Relaxed point defects in LaNi4Si (Cmmm)

Each is one defect in a periodic cell, named by the atoms that it adds and removes. Nearby atoms may have rearranged, and its site needn't be the most stable one. Unless it was free, the lattice is the bulk crystal's, which may come from another functional.

One interstitial B atom (BLa8Ni32Si8), relaxed in r2SCAN with the lattice free:
49
Lattice="-5.3294 -0.0001 -7.8603 5.3295 0 -7.8603 5.3295 -8.2919 0" pbc="T T T"
La 0.024 -0.022 -15.695
Ni 3.99 -6.241 -13.82
Ni 1.336 -2.082 -13.765
Ni 2.668 -6.978 -11.826
Ni 5.179 -5.442 -11.823
La 2.668 -4.123 -11.824
Ni -0.006 -2.854 -11.792
Ni 2.668 -1.327 -11.814
La -0.017 -0.022 -11.806
B 7.998 -6.438 -9.821
Ni 1.462 -6.224 -9.821
Ni 3.874 -6.224 -9.821
Ni 6.22 -6.156 -9.821
Si 0.075 -4.094 -9.821
Si 5.261 -4.094 -9.821
Ni -1.335 -2.074 -9.821
Ni 1.316 -2.11 -9.821
Ni 4.02 -2.11 -9.821
Si 2.668 -0.233 -9.821
Si -2.661 -0.017 -9.821
Ni 7.998 -7.038 -7.946
La 7.998 -4.176 -7.877
Ni -2.661 -1.298 -7.856
Ni 2.668 -6.978 -7.816
Ni 0.158 -5.442 -7.818
Ni 5.179 -5.442 -7.818
La 2.668 -4.123 -7.817
Ni -0.006 -2.854 -7.85
Ni 5.342 -2.854 -7.85
Ni 2.668 -1.327 -7.827
La -0.017 -0.022 -7.835
Ni 6.676 -6.241 -5.96
Si 0.003 -4.145 -5.89
Si 5.333 -4.145 -5.89
Ni -1.329 -2.082 -5.904
Ni 1.336 -2.082 -5.876
Ni 4 -2.082 -5.876
Si -2.661 -0.007 -5.874
Si 2.668 -0.007 -5.906
Ni 1.346 -6.241 -5.821
Ni 3.99 -6.241 -5.821
Ni 5.487 -5.442 -3.963
La 2.668 -4.176 -3.903
Ni 0.013 -2.854 -3.931
Ni 2.668 -1.298 -3.925
La 0.024 -0.022 -3.946
Ni 2.668 -7.038 -3.835
Ni 4.446 -6.156 -1.96
Ni 1.341 -2.074 -1.96

One Ni vacancy (La8Ni31Si8), relaxed in r2SCAN:
47
Lattice="5.2133 0 7.9137 -5.2133 0 7.9137 -5.2133 -8.218 0" pbc="T T T"
Ni -3.9 -6.139 2.016
Ni -1.288 -2.044 1.964
Ni 0 -2.812 3.947
Ni -2.607 -6.938 3.957
Ni -5.213 -5.41 3.973
La -2.607 -4.105 3.957
Ni -2.607 -1.306 3.957
La 0 -0.016 3.963
Ni -6.511 -6.17 5.936
Ni -3.916 -6.17 5.936
Ni -1.313 -6.139 5.898
Si 0 -4.12 5.914
Ni -1.312 -2.071 5.943
Ni 1.312 -2.071 5.943
Ni -3.926 -2.044 5.95
Si -2.614 -0.01 5.938
Si 2.614 -0.01 5.938
Si -5.213 -4.104 5.954
La 0 -7.955 7.914
Ni -7.747 -6.938 7.914
Ni -2.68 -6.938 7.914
Ni -5.213 -5.404 7.914
La -2.547 -4.159 7.914
La 2.547 -4.159 7.914
Ni 0 -2.856 7.914
Ni -5.213 -2.773 7.914
Ni -2.67 -1.308 7.914
Ni 2.67 -1.308 7.914
La 0 -0.059 7.914
Ni -6.511 -6.17 9.892
Ni -3.916 -6.17 9.892
Ni -1.313 -6.139 9.93
Si -5.213 -4.104 9.873
Si 0 -4.12 9.913
Ni -1.312 -2.071 9.885
Ni 1.312 -2.071 9.885
Ni -3.926 -2.044 9.878
Si -2.614 -0.01 9.889
Si 2.614 -0.01 9.889
Ni -2.607 -6.938 11.871
Ni -5.213 -5.41 11.855
La -2.607 -4.105 11.871
Ni 0 -2.812 11.88
Ni -2.607 -1.306 11.871
La 0 -0.016 11.864
Ni -3.9 -6.139 13.811
Ni -1.288 -2.044 13.863

One interstitial H atom (HLa6Ni24Si6), relaxed in r2SCAN with the lattice free:
37
Lattice="0 0 -7.8798 -7.8397 4.1289 3.9399 -15.6642 16.5442 15.7595" pbc="T T T"
Ni -5.219 2.865 -3.941
Ni -3.914 2.092 -1.968
Si -5.227 4.154 -1.976
Ni -5.221 2.87 -0.001
Ni -5.32 5.423 0.008
Ni -7.803 6.976 0
Ni -3.914 2.092 1.967
Si -5.222 4.157 1.974
Ni -9.139 6.232 1.966
Ni -6.535 6.229 1.99
H -11.746 10.365 3.723
La -7.8 4.194 3.94
Ni -7.84 7.017 3.94
La -10.433 8.27 3.946
Ni -9.139 6.23 5.914
Ni -6.542 6.224 5.889
Ni -11.746 10.365 5.884
Si -15.667 12.429 5.911
La -10.431 8.281 7.879
Ni -13.003 9.61 7.88
La -13.062 12.448 7.879
Ni -15.69 13.753 7.88
Ni -18.172 15.306 7.887
Ni -14.354 14.497 9.846
Ni -11.746 10.365 9.877
Si -15.665 12.429 9.851
Ni -16.957 14.5 9.87
Si -18.27 16.572 9.854
La -13.059 12.459 11.826
Ni -15.652 13.712 11.82
Ni -18.329 15.248 11.82
La -15.692 16.535 11.82
Ni -18.274 17.864 11.819
Ni -16.95 14.505 13.768
Ni -14.353 14.499 13.794
Si -18.265 16.575 13.784
Ni -18.272 17.859 15.758

One interstitial F atom (FLa12Ni48Si12), relaxed in r2SCAN with the lattice free:
73
Lattice="-5.2393 -8.2594 0 -5.2393 8.2594 0 0 0 -11.8622" pbc="T T T"
La -2.654 -4.134 -11.852
La -2.653 4.126 -11.852
Ni -5.273 -5.431 -11.831
Ni -5.273 -2.839 -11.84
Ni -7.891 -1.288 -11.849
Ni -2.655 -1.288 -11.849
La -5.273 -0.004 -11.809
Ni -7.887 1.28 -11.849
Ni -2.659 1.28 -11.849
Ni -5.273 2.834 -11.839
Ni -5.273 5.428 -11.838
La -0.034 -0.014 -11.591
Ni -3.944 -6.181 -9.855
Si -5.273 -4.138 -9.863
Ni -6.577 -2.076 -9.863
Ni -3.969 -2.076 -9.863
Ni -1.364 -2.092 -9.853
Si -7.86 -0.004 -9.852
Si -2.686 -0.004 -9.852
Ni -6.576 2.07 -9.862
Ni -3.97 2.07 -9.862
Ni -1.362 2.079 -9.855
Si -5.273 4.132 -9.864
Ni -3.942 6.167 -9.853
Ni -5.273 -5.438 -7.886
La -2.654 -4.135 -7.886
Ni -5.273 -2.844 -7.886
Ni -7.888 -1.306 -7.886
Ni -2.658 -1.306 -7.886
La -5.273 -0.004 -7.886
La -0.034 -0.002 -7.886
Ni -7.886 1.298 -7.886
Ni -2.659 1.298 -7.886
Ni -5.273 2.837 -7.886
La -2.653 4.124 -7.886
Ni -5.273 5.431 -7.886
Ni -3.944 -6.181 -5.918
Si -5.273 -4.138 -5.91
Ni -6.577 -2.076 -5.91
Ni -3.969 -2.076 -5.91
Ni -1.364 -2.092 -5.92
Si -7.86 -0.004 -5.921
Si -2.686 -0.004 -5.921
Ni -6.576 2.07 -5.911
Ni -3.97 2.07 -5.911
Ni -1.362 2.079 -5.918
Si -5.273 4.132 -5.909
Ni -3.942 6.167 -5.92
La -0.034 -0.014 -4.182
La -5.273 -0.004 -3.964
Ni -5.273 -5.431 -3.942
La -2.654 -4.134 -3.921
Ni -5.273 -2.839 -3.933
Ni -7.891 -1.288 -3.924
Ni -2.655 -1.288 -3.924
Ni -7.887 1.28 -3.924
Ni -2.659 1.28 -3.924
Ni -5.273 2.834 -3.934
La -2.653 4.126 -3.921
Ni -5.273 5.428 -3.935
F -5.273 -8.122 -1.955
Ni -3.879 -6.079 -1.955
Si -5.273 -4.145 -1.955
Ni -1.413 -2.168 -1.955
Ni -6.554 -2.068 -1.955
Ni -3.992 -2.068 -1.955
Si -7.769 -0.008 -1.955
Si -2.777 -0.008 -1.955
Ni -6.554 2.061 -1.955
Ni -3.992 2.061 -1.955
Ni -1.427 2.181 -1.955
Si -5.273 4.137 -1.955
Ni -3.894 6.092 -1.955

One interstitial N atom (La12NNi48Si12), relaxed in r2SCAN with the lattice free:
73
Lattice="-5.2856 -8.3182 0 -5.2078 8.2694 0 0 0 -11.8189" pbc="T T T"
Ni -6.577 -2.113 -9.856
Ni -6.552 2.039 -9.851
Ni -1.305 2.064 -9.929
Ni -6.526 6.192 -9.856
Ni -3.909 6.199 -9.855
Si -5.226 -4.129 -9.833
Ni -3.948 -2.095 -9.835
Si -2.669 -0.061 -9.833
Si -7.89 -0.034 -9.85
Ni -3.989 2.02 -9.826
Ni -9.115 2.059 -9.826
Si -5.213 4.113 -9.85
Ni -5.309 -5.482 -7.907
Ni -5.269 -2.866 -7.873
Ni -7.872 -1.342 -7.89
Ni -2.627 -1.324 -7.873
La -5.253 -0.026 -7.881
Ni -7.866 1.259 -7.877
Ni -2.587 1.292 -7.907
Ni -5.238 2.82 -7.877
La -7.85 4.105 -7.881
La -2.608 4.133 -7.892
Ni -5.231 5.42 -7.89
La -5.21 8.265 -7.892
Ni -3.977 -6.232 -5.923
Si -5.272 -4.187 -5.923
Ni -6.574 -2.108 -5.923
Ni -3.948 -2.095 -5.923
Si -7.876 -0.042 -5.923
Si -2.623 -0.003 -5.923
Ni -6.552 2.039 -5.923
Ni -3.918 2.041 -5.923
Ni -1.305 2.064 -5.923
Si -5.227 4.121 -5.923
Ni -6.529 6.187 -5.923
Ni -3.909 6.199 -5.923
Ni -5.269 -2.866 -3.973
Ni -7.872 -1.342 -3.955
Ni -2.627 -1.324 -3.973
La -5.253 -0.026 -3.964
Ni -7.866 1.259 -3.969
Ni -5.237 2.82 -3.969
La -7.85 4.105 -3.964
La -2.608 4.133 -3.953
Ni -5.231 5.421 -3.955
La -5.21 8.265 -3.953
Ni -5.309 -5.482 -3.938
Ni -2.587 1.292 -3.938
Si -5.226 -4.129 -2.012
Ni -6.577 -2.113 -1.989
Ni -3.948 -2.095 -2.011
Si -2.669 -0.061 -2.012
Si -7.89 -0.034 -1.996
Ni -6.552 2.039 -1.994
Ni -3.989 2.02 -2.019
Ni -9.115 2.059 -2.019
Si -5.213 4.113 -1.996
Ni -6.526 6.192 -1.989
Ni -3.909 6.199 -1.99
Ni -1.305 2.064 -1.916
Ni -5.046 -5.369 -0.013
La -7.895 -4.131 -0.013
Ni -5.215 -2.87 -0.013
Ni -7.878 -1.303 -0.013
Ni -2.681 -1.321 -0.013
La -5.354 -0.082 -0.013
Ni -2.85 1.179 -0.013
Ni -7.893 1.301 -0.013
N -1.305 2.064 -0.013
Ni -5.21 2.778 -0.013
La -7.749 4.161 -0.013
Ni -5.225 5.382 -0.013
La -5.209 8.21 -0.013

One interstitial He atom (HeLa12Ni48Si12), relaxed in r2SCAN with the lattice free:
73
Lattice="-5.2218 -8.2513 -0.0001 -5.222 8.2513 0 -0.0001 0 -11.8715" pbc="T T T"
La -5.204 -0.008 -11.66
Ni -6.505 -6.193 -9.91
Si -5.204 -4.129 -9.91
Ni -9.125 -2.075 -9.91
Ni -6.52 -2.082 -9.896
Ni -3.888 -2.082 -9.896
Si -7.84 -0.008 -9.898
Si -2.568 -0.009 -9.898
Ni -9.125 2.058 -9.91
Ni -6.52 2.065 -9.896
Ni -3.888 2.065 -9.896
Si -5.204 4.112 -9.91
Ni -6.505 6.176 -9.91
Ni -5.204 -5.43 -7.928
La -7.815 -4.134 -7.928
Ni -5.204 -2.837 -7.928
Ni -7.822 -1.31 -7.928
Ni -2.585 -1.31 -7.928
La -10.426 -0.008 -7.928
La -5.204 -0.008 -7.928
Ni -7.822 1.293 -7.928
Ni -2.586 1.293 -7.928
Ni -5.204 2.821 -7.928
La -7.815 4.117 -7.928
Ni -5.204 5.413 -7.928
Ni -6.52 -2.082 -5.96
Ni -3.888 -2.082 -5.96
Si -7.84 -0.008 -5.958
Si -2.568 -0.008 -5.958
Ni -6.52 2.065 -5.96
Ni -3.888 2.065 -5.96
Ni -6.505 -6.193 -5.946
Si -5.204 -4.129 -5.947
Ni -9.125 -2.075 -5.946
Ni -9.125 2.058 -5.946
Si -5.204 4.112 -5.947
Ni -6.505 6.176 -5.946
La -5.204 -0.008 -4.196
Ni -5.204 -5.423 -3.97
La -7.815 -4.134 -3.972
Ni -5.204 -2.82 -3.97
Ni -7.803 -1.297 -3.963
Ni -2.605 -1.298 -3.963
La -10.426 -0.009 -3.983
Ni -7.803 1.281 -3.963
Ni -2.605 1.28 -3.963
Ni -5.204 2.803 -3.969
La -7.815 4.117 -3.972
Ni -5.204 5.406 -3.97
Ni -6.497 -6.195 -1.992
Si -5.204 -4.128 -1.993
Ni -6.558 -2.151 -1.992
Ni -3.849 -2.151 -1.992
Si -7.875 -0.008 -1.992
He -5.202 -0.01 -1.992
Si -2.532 -0.009 -1.992
Ni -9.132 2.056 -1.993
Ni -6.557 2.133 -1.992
Ni -3.85 2.133 -1.992
Si -5.204 4.111 -1.992
Ni -6.498 6.177 -1.992
Ni -3.91 6.177 -1.992
Ni -5.204 -5.423 -0.015
La -7.815 -4.134 -0.013
Ni -5.204 -2.82 -0.015
Ni -7.803 -1.298 -0.022
Ni -2.605 -1.298 -0.022
La -10.426 -0.009 -0.002
Ni -7.803 1.281 -0.022
Ni -2.605 1.28 -0.022
Ni -5.204 2.803 -0.015
La -7.815 4.117 -0.013
Ni -5.204 5.406 -0.015

One interstitial Cl atom (ClLa12Ni48Si12), relaxed in r2SCAN with the lattice free:
73
Lattice="-5.2428 -8.2251 0 -5.2429 8.2251 0 0 0 -11.964" pbc="T T T"
Ni -5.26 -5.416 -11.958
Ni -5.26 5.413 -11.957
La -5.26 -0.002 -11.94
La -0.017 -0.002 -11.413
Ni -3.907 -6.13 -9.953
Si -5.26 -4.125 -9.984
Ni -6.552 -2.075 -9.978
Ni -3.967 -2.075 -9.978
Ni -1.369 -2.099 -9.953
Ni -6.552 2.071 -9.977
Ni -3.967 2.071 -9.977
Ni -1.369 2.095 -9.953
Si -5.26 4.122 -9.984
Ni -3.907 6.126 -9.953
Si -7.801 -0.002 -9.949
Si -2.718 -0.002 -9.949
Ni -5.26 -5.417 -7.985
La -2.638 -4.114 -7.985
Ni -5.26 -2.834 -7.985
Ni -7.865 -1.305 -7.985
Ni -2.654 -1.305 -7.985
La -5.26 -0.002 -7.985
La -0.017 -0.002 -7.985
Ni -7.865 1.302 -7.985
Ni -2.654 1.302 -7.985
Ni -5.26 2.831 -7.985
La -2.638 4.111 -7.985
Ni -5.26 5.413 -7.985
Ni -3.907 -6.13 -6.017
Si -5.26 -4.125 -5.987
Ni -6.552 -2.075 -5.993
Ni -3.967 -2.075 -5.993
Ni -1.369 -2.099 -6.017
Si -7.801 -0.002 -6.022
Si -2.718 -0.002 -6.022
Ni -6.552 2.071 -5.993
Ni -3.967 2.071 -5.993
Ni -1.369 2.095 -6.017
Si -5.26 4.122 -5.987
Ni -3.907 6.126 -6.017
La -0.017 -0.002 -4.558
Ni -5.26 -5.416 -4.013
La -2.638 -4.114 -3.973
Ni -5.26 -2.833 -3.99
Ni -7.862 -1.278 -4.004
Ni -2.658 -1.278 -4.004
La -5.26 -0.002 -4.03
Ni -7.862 1.274 -4.004
Ni -2.658 1.274 -4.004
Ni -5.26 2.83 -3.99
La -2.638 4.111 -3.973
Ni -5.26 5.413 -4.013
Si -5.26 -4.141 -2.003
Ni -6.54 -2.062 -2.003
Ni -3.979 -2.062 -2.003
Ni -1.366 -2.09 -2.003
Si -7.733 -0.002 -2.003
Si -2.786 -0.002 -2.003
Cl -0.017 -0.002 -2.003
Ni -9.153 2.087 -2.003
Ni -6.54 2.059 -2.003
Ni -3.979 2.059 -2.003
Ni -1.366 2.087 -2.003
Si -5.26 4.137 -2.003
Ni -3.91 6.135 -2.003
La -2.638 -4.114 -0.033
Ni -5.26 -2.833 -0.016
Ni -7.862 -1.278 -0.002
Ni -2.658 -1.278 -0.002
Ni -7.862 1.274 -0.002
Ni -2.658 1.274 -0.002
Ni -5.26 2.83 -0.016
La -2.638 4.111 -0.033

One interstitial O atom (La12Ni48OSi12), relaxed in r2SCAN with the lattice free:
73
Lattice="-5.224 -8.2557 0 -5.224 8.2557 0 0 0 -11.8791" pbc="T T T"
Ni -5.134 -5.419 -11.819
La -7.771 -4.137 -11.846
Ni -5.161 -2.829 -11.837
Ni -7.815 -1.3 -11.839
Ni -2.674 -1.316 -11.807
La -5.218 -0.003 -11.823
Ni -7.815 1.294 -11.839
Ni -2.674 1.31 -11.807
Ni -5.161 2.823 -11.837
La -7.771 4.131 -11.846
Ni -5.134 5.413 -11.819
La -10.422 -0.003 -11.732
Ni -6.505 -6.185 -9.859
Si -5.189 -4.137 -9.855
Ni -6.492 -2.072 -9.861
Si -7.781 -0.003 -9.851
Si -2.588 -0.003 -9.85
Ni -6.492 2.066 -9.861
Si -5.189 4.131 -9.855
Ni -6.505 6.179 -9.859
Ni -9.088 -2.077 -9.842
Ni -3.899 -2.084 -9.827
Ni -9.088 2.071 -9.842
Ni -3.899 2.078 -9.827
Ni -5.188 -5.439 -7.878
La -7.804 -4.136 -7.878
Ni -5.211 -2.845 -7.878
Ni -7.79 -1.303 -7.878
Ni -2.576 -1.3 -7.878
La -10.41 -0.003 -7.878
La -5.188 -0.003 -7.878
Ni -7.79 1.297 -7.878
Ni -2.576 1.294 -7.878
Ni -5.211 2.839 -7.878
La -7.804 4.13 -7.878
Ni -5.188 5.433 -7.878
Ni -6.505 -6.185 -5.898
Si -5.189 -4.137 -5.902
Ni -9.088 -2.077 -5.915
Ni -6.492 -2.072 -5.896
Ni -3.899 -2.084 -5.93
Si -7.781 -0.003 -5.906
Si -2.588 -0.003 -5.906
Ni -9.088 2.071 -5.915
Ni -6.492 2.066 -5.896
Ni -3.899 2.078 -5.93
Si -5.189 4.131 -5.902
Ni -6.505 6.179 -5.898
La -10.422 -0.003 -4.024
Ni -5.134 -5.419 -3.937
La -7.771 -4.137 -3.911
Ni -5.161 -2.829 -3.92
Ni -7.815 -1.3 -3.917
Ni -2.674 -1.316 -3.949
La -5.218 -0.003 -3.933
Ni -7.815 1.294 -3.917
Ni -2.674 1.31 -3.949
Ni -5.161 2.823 -3.92
La -7.771 4.131 -3.911
Ni -5.134 5.413 -3.937
Ni -6.473 -6.085 -1.939
Si -5.194 -4.125 -1.939
Ni -9.058 -2.133 -1.939
Ni -6.475 -2.054 -1.939
Ni -3.879 -2.063 -1.939
Si -7.798 -0.003 -1.939
Si -2.65 -0.003 -1.939
O -0.928 -0.003 -1.939
Ni -6.475 2.048 -1.939
Ni -9.058 2.127 -1.939
Ni -3.879 2.057 -1.939
Si -5.194 4.119 -1.939
Ni -6.473 6.079 -1.939

One interstitial Zn atom (La12Ni48Si12Zn), relaxed in r2SCAN with the lattice free:
73
Lattice="-5.1999 -8.2701 0.0122 -5.1999 8.2701 -0.0122 0 0.0174 -11.9612" pbc="T T T"
Zn -2.599 1.519 -11.962
La -7.799 4.127 -11.954
Ni -2.599 3.986 -10.164
Ni -3.926 -6.226 -9.985
Si -5.354 -4.17 -9.996
Ni -9.059 -2.109 -10.001
Ni -6.538 -2.109 -10.001
Ni -3.919 -2.103 -9.993
Si -7.799 -0.005 -9.978
Ni -6.472 2.044 -9.997
Si -5.044 4.1 -10.008
Ni -6.479 6.167 -10.005
Si -2.599 -0.091 -9.92
Ni -3.898 1.957 -9.935
Ni -1.3 1.957 -9.935
La -7.799 4.083 -8.051
Ni -5.18 -5.473 -7.981
Ni -5.179 -2.883 -7.997
Ni -2.599 -1.38 -7.977
Ni -7.799 -1.327 -7.99
La -5.203 -0.054 -7.991
Ni -2.599 1.238 -7.952
Ni -7.799 1.271 -8.007
Ni -5.218 2.797 -7.993
Ni -5.219 5.387 -8.009
La -5.194 8.216 -8.003
La -2.599 4.112 -7.683
Si -5.146 -4.18 -5.991
Ni -6.474 -2.085 -5.988
Ni -3.89 -2.123 -6.002
Si -2.599 -0.056 -6.003
Si -7.799 -0.041 -6.009
Ni -9.085 2.019 -6.009
Ni -6.513 2.019 -6.009
Ni -3.924 2.007 -5.994
Ni -1.274 2.007 -5.994
Si -5.252 4.091 -6.003
Ni -6.508 6.147 -6.015
Ni -3.923 6.185 -6
La -2.599 4.089 -4.072
Ni -5.184 -5.478 -4.009
Ni -5.19 -2.869 -4.008
Ni -2.599 -1.355 -4.029
Ni -7.799 -1.332 -4.022
La -5.196 -0.031 -4.022
Ni -7.799 1.269 -4.01
Ni -2.599 1.261 -4.036
Ni -5.214 2.792 -4.021
La -7.799 4.094 -4.029
Ni -5.207 5.401 -4.02
La -5.201 8.239 -4.034
Ni -6.436 -2.004 -2.069
Si -2.599 -0.048 -2.074
Ni -3.907 2.013 -2.063
Ni -1.291 2.013 -2.063
Ni -3.962 6.266 -2.081
Si -5.117 -4.179 -2.034
Ni -3.877 -2.098 -2.016
Ni -1.321 -2.098 -2.016
Si -7.799 -0.015 -2.023
Ni -9.091 2.039 -2.008
Ni -6.507 2.039 -2.008
Si -5.281 4.091 -2.047
La -7.799 -3.894 -0.562
Ni -5.247 5.396 -0.051
Ni -5.281 -5.468 -0.017
Ni -5.15 -2.874 -0.039
Ni -7.799 -1.255 -0.024
Ni -2.599 -1.232 -0.024
La -10.372 -0.042 -0.012
La -5.226 -0.042 -0.012
Ni -7.799 1.294 -0.013
Ni -5.117 2.803 -0.03
